Trigonal BaSn2I6 from first principles

This crystal was derived from BaPb2I6 (R-3m; itself a constructed crystal) by replacing Pb by Sn.

Method
We optimised the atoms and lattice with plane-wave r2SCAN+rVV10 in our DFT code, keeping the symmetry. We then ran the hybrid HSE06 (our DFT code) on the result. For comparison we relaxed it with rVV10 (our DFT code).

Computing times, on virtual CPUs of a shared AMD EPYC server
Method | k-points | One run
r2SCAN+rVV10 (our DFT code) | 6×6×6 | 1.9 min on 2 CPUs
r2SCAN+rVV10 (VASP) | 6×6×6 | not given
rVV10 (our DFT code) | 6×6×6 | 65 s on 1 CPU
TASK (VASP) | 6×6×6 | not given
r2SCAN (our DFT code) | 6×6×6 | 58 s on 1 CPU
HSE06 (our DFT code) | 3×3×3 | 55 s on 2 CPUs
HISS (our DFT code) | 3×3×3 | 60 s on 2 CPUs
One run is the wall time to compute the 9-atom cell from scratch, at fixed geometry with those k-points, plus any analysis of its bands, orbitals and charges, which differs between methods.

Spin-orbit coupling is left out of the properties listed below, though the crystal holds I. The formation energy's elemental references include the I2 molecule.

Structure
The crystal is trigonal (R-3m). Its primitive cell in JSON:
{"lattice_angstrom": [[-4.6664, 0.0, 0.0], [2.3332, -4.0413, 0.0], [2.3332, 1.3471, 20.9769]], "species": ["I", "I", "I", "I", "I", "I", "Ba", "Sn", "Sn"], "fractional": [[0.1704, 0.0852, 0.2556], [0.8296, 0.9148, 0.7444], [0.3847, 0.1924, 0.5771], [0.6153, 0.8076, 0.4229], [0.6013, 0.3007, 0.902], [0.3987, 0.6993, 0.098], [0.0, 0.0, 0.0], [0.8928, 0.4464, 0.3392], [0.1072, 0.5536, 0.6608]]}

Properties
Property | r2SCAN+rVV10 | HSE06 | rVV10
Band gap (eV) | 1.94 | 2.35 | 1.62
Formation energy (eV/atom) | −1.257 | n/a | −1.272
Volume per atom (Å³) | 43.95 | n/a | 44.20
Bulk modulus (GPa) | n/a | n/a | 16

In r2SCAN+rVV10 the gap is indirect; the valence edge is mainly I p and Sn s; the conduction edge is mainly Sn p.

Stability
At 0 K, r2SCAN+rVV10 finds no imaginary vibration at the zone centre.